Relaxed structures from a DFT study of As on Ga's site at the As core of the 30° Shockley partial in GaAs (F-43m)

They can include metastable forms and reference structures, such as a clean host or a free molecule. Learned potentials proposed many of the starting structures, and made any amorphous part.

The defect in the dipole's cell (As289Ga287, net moment 0.3 μB), relaxed in r2SCAN:
576
Lattice="21.4436 -19.6645 0.9696 20.3312 19.6645 -0.8532 0 0 16.0337" pbc="T T T"
As 12.494 9.406 -0.355
Ga 28.726 10.229 -0.291
As 17.2 6.134 -0.183
As 24.155 6.123 -0.153
Ga 19.519 6.943 -0.151
Ga 26.46 6.94 -0.206
As 19.491 9.398 -0.162
As 26.429 9.391 -0.211
Ga 14.827 10.214 -0.23
Ga 21.808 10.211 -0.156
As 14.849 12.675 -0.202
Ga 17.266 3.682 -0.122
Ga 24.222 3.671 -0.1
As 21.81 12.668 -0.117
Ga 17.179 13.485 -0.129
Ga 24.124 13.484 -0.146
As 24.151 15.943 -0.062
As 17.237 15.942 -0.04
Ga 19.564 16.774 -0.013
Ga 12.99 -2.921 0.225
Ga 26.857 -2.862 0.238
As 29.294 -6.942 0.411
Ga 10.736 -6.307 0.423
As 10.759 -3.901 0.381
As 31.639 -3.587 0.399
Ga 31.62 -6.07 0.501
As 8.396 -7.005 0.592
Ga 6.13 -2.901 0.756
Ga 33.993 -2.807 0.865
As 6.23 -0.411 1.012
Ga 3.949 0.43 1.048
As 41.183 -0.427 1.122
Ga 38.904 0.417 1.176
As 4.212 2.874 1.246
As 34.158 -0.364 1.288
Ga 6.578 3.622 1.335
As 6.652 6.092 1.429
Ga 34.486 3.754 1.509
As 34.524 6.196 1.536
As 9.624 -0.653 1.56
Ga 8.99 6.908 1.577
Ga 11.325 10.246 1.624
As 11.438 2.796 1.692
As 32.187 2.997 1.678
As 13.692 6.126 1.724
Ga 29.908 7 1.67
As 29.893 9.437 1.689
Ga 13.753 3.669 1.798
As 27.622 6.135 1.79
Ga 16.018 6.944 1.806
As 15.998 9.4 1.787
As 22.965 9.392 1.843
Ga 18.323 10.21 1.839
Ga 25.274 10.208 1.802
As 25.268 12.658 1.839
As 18.443 2.859 1.902
As 25.382 2.854 1.91
Ga 20.752 3.672 1.915
Ga 27.678 3.68 1.851
As 20.686 6.125 1.86
Ga 22.996 6.939 1.851
As 18.331 12.667 1.877
Ga 20.65 13.482 1.895
As 23.216 -0.423 2.045
As 30.038 -0.41 1.955
Ga 11.791 0.373 1.993
Ga 18.6 0.408 2.038
Ga 25.516 0.401 2.009
As 20.688 15.937 1.982
Ga 23.002 16.765 1.962
As 16.316 -0.418 2.053
As 18.723 -16.786 2.222
Ga 21.039 -15.957 2.2
As 14.13 -3.713 2.241
As 21.041 -3.687 2.179
Ga 16.417 -2.872 2.176
Ga 23.354 -2.876 2.189
As 21.107 -13.502 2.268
Ga 16.497 -12.666 2.313
Ga 23.432 -12.692 2.291
As 16.501 -10.216 2.327
As 23.453 -10.235 2.305
Ga 18.811 -9.405 2.289
As 18.787 -6.952 2.261
As 25.771 -6.976 2.321
Ga 14.166 -6.163 2.311
Ga 21.1 -6.141 2.254
As 28.048 -3.685 2.286
Ga 9.58 -3.017 2.326
Ga 30.367 -2.823 2.324
Ga 11.885 -9.458 2.436
Ga 25.784 -9.439 2.369
As 11.88 -7.027 2.433
Ga 28.092 -6.143 2.387
Ga 32.163 0.657 2.382
As 30.449 -10.275 2.498
As 32.788 -6.94 2.541
Ga 7.244 -6.192 2.618
As 7.27 -3.751 2.695
Ga 35.128 -6.153 2.761
As 35.181 -3.694 2.849
Ga 37.534 -2.891 2.944
As 2.775 -0.44 2.992
Ga 0.507 0.423 3.05
As 7.6 0.211 3.112
As 37.774 -0.437 3.165
Ga 35.493 0.369 3.26
As 7.786 2.743 3.357
As 35.611 2.858 3.466
As 10.156 6.034 3.607
Ga 33.377 7.002 3.561
Ga 10.213 3.535 3.661
Ga 31.083 3.852 3.692
As 31.05 6.267 3.68
Ga 12.488 6.915 3.704
As 12.488 9.394 3.654
Ga 28.736 10.233 3.714
As 14.945 2.859 3.838
As 28.841 2.863 3.843
As 17.197 6.129 3.824
Ga 26.465 6.952 3.799
As 19.488 9.392 3.845
As 26.433 9.402 3.796
Ga 14.821 10.214 3.779
As 14.839 12.679 3.809
As 21.918 2.853 3.932
Ga 17.262 3.676 3.886
Ga 24.22 3.671 3.908
As 24.16 6.126 3.854
Ga 19.516 6.938 3.857
Ga 21.804 10.205 3.851
As 21.804 12.658 3.887
Ga 17.171 13.485 3.885
Ga 24.114 13.477 3.858
As 24.141 15.925 3.931
Ga 15.117 0.411 4.018
Ga 22.054 0.4 4.039
Ga 28.91 0.381 3.98
As 17.223 15.943 3.982
Ga 19.55 16.774 4.004
As 12.833 -0.437 4.065
As 19.757 -0.416 4.055
As 26.625 -0.425 4.056
As 22.184 -16.786 4.199
Ga 17.573 -15.961 4.241
Ga 24.526 -15.966 4.238
As 17.571 -3.685 4.193
As 24.53 -3.698 4.218
Ga 12.951 -2.89 4.224
Ga 19.873 -2.868 4.172
As 17.638 -13.503 4.304
As 24.592 -13.513 4.302
Ga 19.95 -12.684 4.277
As 19.966 -10.227 4.293
Ga 15.346 -9.404 4.34
Ga 22.284 -9.416 4.301
As 15.323 -6.955 4.318
As 22.267 -6.96 4.27
Ga 24.589 -6.154 4.302
Ga 17.627 -6.137 4.264
Ga 26.847 -2.87 4.254
Ga 26.945 -12.755 4.407
As 26.964 -10.275 4.387
As 13.045 -10.226 4.431
As 29.296 -6.947 4.416
Ga 10.698 -6.181 4.416
As 10.676 -3.739 4.376
As 31.653 -3.589 4.403
Ga 29.286 -9.424 4.476
Ga 31.624 -6.073 4.506
As 8.394 -6.989 4.6
Ga 6.097 -2.86 4.702
Ga 34.03 -2.847 4.86
Ga 32.246 0.652 4.866
Ga 3.96 0.366 4.996
As 6.226 -0.449 5.093
As 41.138 -0.426 5.156
Ga 38.852 0.414 5.221
As 34.366 -0.432 5.287
As 4.233 2.821 5.26
Ga 6.631 3.489 5.438
As 6.675 6.01 5.442
Ga 34.506 3.757 5.488
As 34.534 6.197 5.543
As 32.224 2.978 5.642
Ga 8.992 6.898 5.582
Ga 11.324 10.246 5.631
As 11.428 2.793 5.735
As 13.691 6.126 5.735
Ga 29.904 7.017 5.71
As 29.89 9.454 5.71
As 9.323 -0.511 5.813
Ga 13.738 3.665 5.809
Ga 27.671 3.688 5.829
As 27.619 6.145 5.799
Ga 16.017 6.942 5.812
As 16 9.4 5.793
Ga 18.325 10.208 5.846
Ga 25.272 10.208 5.811
As 25.261 12.657 5.844
As 30.236 -0.353 5.95
As 18.438 2.859 5.912
As 25.377 2.856 5.919
Ga 20.749 3.67 5.925
As 20.684 6.124 5.868
Ga 22.996 6.938 5.858
As 22.962 9.39 5.85
As 18.337 12.664 5.883
Ga 20.655 13.482 5.9
As 16.276 -0.411 6.044
Ga 11.583 0.333 6.03
Ga 18.574 0.408 6.035
Ga 25.482 0.401 6.045
As 20.701 15.937 5.986
Ga 23.015 16.77 5.964
As 23.193 -0.425 6.069
As 18.712 -16.787 6.233
Ga 21.031 -15.958 6.21
As 14.101 -3.688 6.244
As 21.038 -3.688 6.192
Ga 16.395 -2.864 6.181
Ga 23.35 -2.877 6.2
As 21.104 -13.502 6.275
Ga 16.503 -12.662 6.32
Ga 23.427 -12.686 6.297
As 16.503 -10.213 6.338
As 23.455 -10.229 6.309
Ga 18.812 -9.403 6.3
As 18.787 -6.95 6.274
As 25.779 -6.964 6.321
Ga 14.151 -6.139 6.318
Ga 21.099 -6.141 6.265
As 28.073 -3.666 6.29
Ga 30.397 -2.787 6.322
Ga 11.872 -9.414 6.437
Ga 25.786 -9.427 6.362
As 11.852 -6.97 6.418
Ga 28.105 -6.129 6.39
Ga 9.497 -2.866 6.371
As 30.449 -10.283 6.501
As 32.784 -6.94 6.55
Ga 7.226 -6.165 6.619
As 7.22 -3.729 6.681
Ga 35.123 -6.151 6.78
As 35.167 -3.69 6.884
Ga 37.516 -2.879 6.966
As 2.802 -0.432 6.989
Ga 0.536 0.419 7.046
As 37.693 -0.418 7.22
Ga 35.4 0.445 7.345
As 7.902 2.774 7.503
As 35.596 2.903 7.485
As 10.195 6.117 7.622
Ga 33.371 7.002 7.563
Ga 10.211 3.653 7.667
Ga 31.084 3.734 7.678
As 31.07 6.187 7.677
Ga 12.515 6.958 7.713
As 12.505 9.425 7.663
Ga 28.725 10.256 7.721
Ga 8.254 0.31 7.813
As 14.938 2.861 7.849
As 28.813 2.887 7.841
As 17.195 6.132 7.833
Ga 26.461 6.948 7.81
As 26.43 9.402 7.805
Ga 14.836 10.226 7.787
As 14.855 12.684 7.816
Ga 28.997 0.441 7.914
As 21.916 2.852 7.942
Ga 17.255 3.677 7.896
Ga 24.221 3.673 7.918
As 24.155 6.127 7.864
Ga 19.515 6.94 7.865
As 19.489 9.396 7.854
Ga 21.805 10.209 7.859
As 21.807 12.665 7.897
Ga 17.185 13.49 7.889
Ga 24.118 13.484 7.864
As 24.144 15.937 7.945
As 26.698 -0.412 8.031
Ga 15.094 0.41 8.023
As 17.243 15.945 7.98
Ga 19.571 16.777 8.01
As 12.806 -0.424 8.064
As 19.725 -0.416 8.064
Ga 22.026 0.398 8.054
As 22.188 -16.786 8.2
Ga 24.525 -15.965 8.221
As 17.554 -3.681 8.198
As 24.542 -3.692 8.222
Ga 12.93 -2.87 8.241
Ga 19.86 -2.868 8.179
Ga 17.575 -15.957 8.255
As 17.639 -13.499 8.313
As 24.594 -13.509 8.296
Ga 19.952 -12.683 8.286
As 19.971 -10.226 8.301
Ga 15.337 -9.401 8.347
Ga 22.289 -9.413 8.307
As 15.309 -6.95 8.321
As 22.274 -6.957 8.276
Ga 17.616 -6.135 8.271
Ga 24.596 -6.149 8.305
Ga 26.86 -2.862 8.253
Ga 26.94 -12.73 8.37
As 26.961 -10.257 8.374
As 13.029 -10.213 8.43
As 29.295 -6.945 8.423
Ga 10.687 -6.158 8.425
As 10.651 -3.719 8.365
As 31.639 -3.588 8.414
Ga 29.288 -9.422 8.477
Ga 31.621 -6.071 8.516
As 8.384 -6.971 8.598
Ga 6.112 -2.883 8.741
Ga 33.994 -2.808 8.883
As 6.219 -0.432 8.988
Ga 3.972 0.449 8.982
As 41.188 -0.426 9.159
Ga 38.909 0.415 9.204
As 34.161 -0.366 9.31
As 4.256 2.893 9.251
Ga 6.633 3.69 9.383
As 6.655 6.146 9.436
Ga 34.487 3.752 9.525
As 34.527 6.194 9.549
Ga 9 6.937 9.591
Ga 11.333 10.26 9.642
As 11.441 2.845 9.728
As 32.189 2.997 9.694
As 13.7 6.145 9.746
Ga 29.908 7.011 9.684
As 29.888 9.452 9.7
Ga 13.752 3.688 9.825
As 27.623 6.141 9.805
Ga 16.024 6.953 9.825
As 16.005 9.41 9.805
Ga 25.272 10.211 9.819
As 18.432 2.858 9.921
As 25.384 2.856 9.926
Ga 20.745 3.669 9.933
Ga 27.68 3.684 9.866
As 20.681 6.123 9.877
Ga 22.993 6.938 9.869
As 22.963 9.392 9.859
Ga 18.329 10.218 9.857
As 18.341 12.675 9.895
As 25.263 12.662 9.853
Ga 20.662 13.492 9.912
As 9.415 -0.448 9.983
As 30.041 -0.409 9.971
Ga 18.55 0.406 10.05
Ga 25.519 0.402 10.022
As 20.713 15.949 10.002
Ga 23.031 16.787 9.976
As 16.244 -0.41 10.062
As 23.22 -0.424 10.056
Ga 11.662 0.413 10.061
As 18.725 -16.787 10.238
Ga 21.039 -15.957 10.212
As 21.042 -3.688 10.192
Ga 16.384 -2.862 10.191
Ga 23.356 -2.877 10.203
As 21.109 -13.503 10.282
Ga 16.5 -12.666 10.328
Ga 23.433 -12.688 10.299
As 16.503 -10.216 10.339
As 23.454 -10.232 10.316
Ga 18.813 -9.405 10.304
As 18.789 -6.952 10.274
As 25.772 -6.969 10.327
Ga 14.144 -6.137 10.326
Ga 21.102 -6.141 10.268
As 14.086 -3.686 10.252
As 28.051 -3.684 10.301
Ga 30.37 -2.822 10.339
Ga 11.865 -9.4 10.443
Ga 25.783 -9.43 10.364
As 11.838 -6.949 10.431
Ga 28.095 -6.141 10.399
Ga 9.49 -2.869 10.36
Ga 32.166 0.656 10.399
As 30.456 -10.252 10.514
As 32.793 -6.929 10.558
Ga 7.236 -6.183 10.633
As 7.236 -3.743 10.701
Ga 35.134 -6.147 10.779
As 35.186 -3.689 10.868
Ga 37.541 -2.889 10.964
As 2.859 -0.411 10.999
Ga 0.566 0.42 11.067
Ga 7.415 0.404 11.07
As 37.779 -0.436 11.19
Ga 35.499 0.368 11.28
As 7.774 2.839 11.405
As 35.614 2.858 11.481
As 10.167 6.079 11.63
Ga 33.376 7.008 11.564
Ga 10.163 3.592 11.656
Ga 31.083 3.855 11.706
As 31.05 6.27 11.692
Ga 12.495 6.936 11.723
As 12.497 9.412 11.673
Ga 28.737 10.233 11.73
As 17.196 6.13 11.844
Ga 26.465 6.953 11.816
As 26.432 9.404 11.812
Ga 14.829 10.224 11.797
As 14.847 12.688 11.827
As 14.94 2.858 11.86
As 21.918 2.851 11.947
As 28.842 2.863 11.858
Ga 17.259 3.675 11.909
Ga 24.22 3.67 11.924
As 24.16 6.126 11.87
Ga 19.516 6.94 11.876
As 19.491 9.396 11.863
Ga 21.807 10.211 11.868
As 21.813 12.667 11.905
Ga 17.18 13.492 11.902
Ga 24.125 13.486 11.875
As 19.754 -0.418 12.049
Ga 22.053 0.398 12.044
Ga 28.912 0.381 11.994
As 17.236 15.949 11.999
As 24.162 15.944 11.957
Ga 19.566 16.78 12.021
As 12.767 -0.43 12.12
As 26.628 -0.425 12.069
Ga 15.073 0.408 12.059
As 22.192 -16.782 12.208
Ga 24.527 -15.955 12.224
As 17.567 -3.686 12.194
As 24.533 -3.7 12.232
Ga 19.871 -2.87 12.18
Ga 17.576 -15.962 12.256
As 17.642 -13.503 12.318
As 24.594 -13.499 12.309
Ga 19.954 -12.684 12.291
As 19.97 -10.228 12.308
Ga 15.346 -9.403 12.348
Ga 22.288 -9.416 12.315
As 15.32 -6.956 12.317
As 22.27 -6.961 12.284
Ga 24.592 -6.156 12.316
Ga 17.626 -6.138 12.273
Ga 12.93 -2.879 12.26
Ga 26.849 -2.871 12.269
Ga 26.928 -12.686 12.39
As 13.041 -10.218 12.419
As 26.956 -10.226 12.392
As 29.299 -6.933 12.433
Ga 10.674 -6.131 12.445
As 10.625 -3.664 12.401
As 31.655 -3.582 12.42
Ga 29.29 -9.407 12.491
Ga 31.628 -6.065 12.523
As 8.386 -6.986 12.615
Ga 6.145 -2.911 12.762
Ga 34.032 -2.844 12.876
Ga 32.244 0.655 12.884
As 6.296 -0.455 13.038
Ga 4.021 0.426 13.026
As 41.174 -0.421 13.172
Ga 38.879 0.416 13.237
As 34.364 -0.43 13.303
As 4.24 2.881 13.263
Ga 6.591 3.696 13.368
As 6.647 6.149 13.44
Ga 34.507 3.759 13.499
As 34.534 6.199 13.548
Ga 8.993 6.932 13.596
Ga 11.329 10.258 13.649
As 11.399 2.797 13.734
As 32.224 2.98 13.657
Ga 29.904 7.011 13.724
As 29.891 9.446 13.724
Ga 13.733 3.657 13.828
Ga 27.671 3.685 13.844
As 13.685 6.12 13.754
As 27.618 6.141 13.814
Ga 16.014 6.94 13.832
As 16 9.399 13.81
Ga 25.271 10.201 13.83
As 18.445 2.858 13.928
As 25.376 2.854 13.934
Ga 20.754 3.671 13.942
As 20.685 6.124 13.885
Ga 22.996 6.936 13.875
As 22.962 9.389 13.868
Ga 18.326 10.21 13.864
As 18.342 12.667 13.9
As 25.258 12.65 13.867
Ga 20.662 13.487 13.919
As 16.314 -0.42 14.037
As 30.235 -0.351 13.967
Ga 18.601 0.406 14.037
As 20.714 15.945 14.005
Ga 23.031 16.78 13.986
As 23.193 -0.429 14.077
Ga 25.482 0.399 14.057
As 18.718 -16.784 14.248
Ga 21.037 -15.958 14.22
As 14.119 -3.711 14.243
As 21.039 -3.69 14.202
Ga 16.41 -2.872 14.19
Ga 23.351 -2.881 14.214
Ga 11.661 0.379 14.164
As 21.107 -13.502 14.292
Ga 16.505 -12.663 14.332
Ga 23.43 -12.683 14.311
As 16.504 -10.215 14.347
As 23.455 -10.226 14.328
Ga 18.814 -9.405 14.313
As 18.788 -6.953 14.283
As 25.779 -6.958 14.343
Ga 14.161 -6.161 14.326
Ga 21.101 -6.144 14.279
As 28.073 -3.663 14.308
Ga 30.397 -2.785 14.34
Ga 11.878 -9.438 14.433
Ga 25.784 -9.418 14.386
As 11.864 -7 14.403
Ga 28.105 -6.126 14.41
As 30.453 -10.257 14.522
Ga 9.537 -3.038 14.521
As 32.788 -6.931 14.568
Ga 7.23 -6.209 14.651
As 7.231 -3.771 14.74
Ga 35.127 -6.146 14.797
As 35.169 -3.686 14.901
Ga 37.518 -2.876 14.978
As 2.866 -0.421 15.014
As 9.582 -0.65 15.084
Ga 0.578 0.419 15.063
Ga 7.402 0.426 15.067
As 37.696 -0.415 15.226
Ga 35.4 0.45 15.359
As 7.779 2.845 15.375
As 35.595 2.908 15.5
As 10.164 6.077 15.636
Ga 33.374 6.99 15.573
Ga 10.173 3.596 15.671
Ga 31.083 3.732 15.694
As 31.069 6.183 15.693
Ga 12.494 6.933 15.73
Ga 28.993 0.44 15.931
As 14.954 2.854 15.862
As 28.811 2.885 15.858
As 26.693 -0.413 16.048
Ga 15.222 0.411 16.044
As 21.92 2.85 15.958
As 12.977 -0.46 16.08
As 19.742 -0.419 16.072
Ga 22.037 0.396 16.066
As 22.186 -16.784 16.217
Ga 24.514 -15.958 16.234
As 17.567 -3.689 16.208
As 24.539 -3.693 16.242
Ga 19.87 -2.871 16.192
Ga 17.577 -15.955 16.27
As 17.639 -13.497 16.33
As 24.59 -13.504 16.318
Ga 19.953 -12.682 16.302
As 19.97 -10.226 16.318
Ga 22.288 -9.414 16.327
As 15.319 -6.964 16.332
As 22.272 -6.958 16.295
Ga 24.595 -6.152 16.33
Ga 17.623 -6.142 16.284
Ga 26.93 -12.712 16.412
As 13.034 -10.23 16.434
As 26.957 -10.245 16.408
Ga 15.341 -9.414 16.36
Ga 29.287 -9.418 16.502
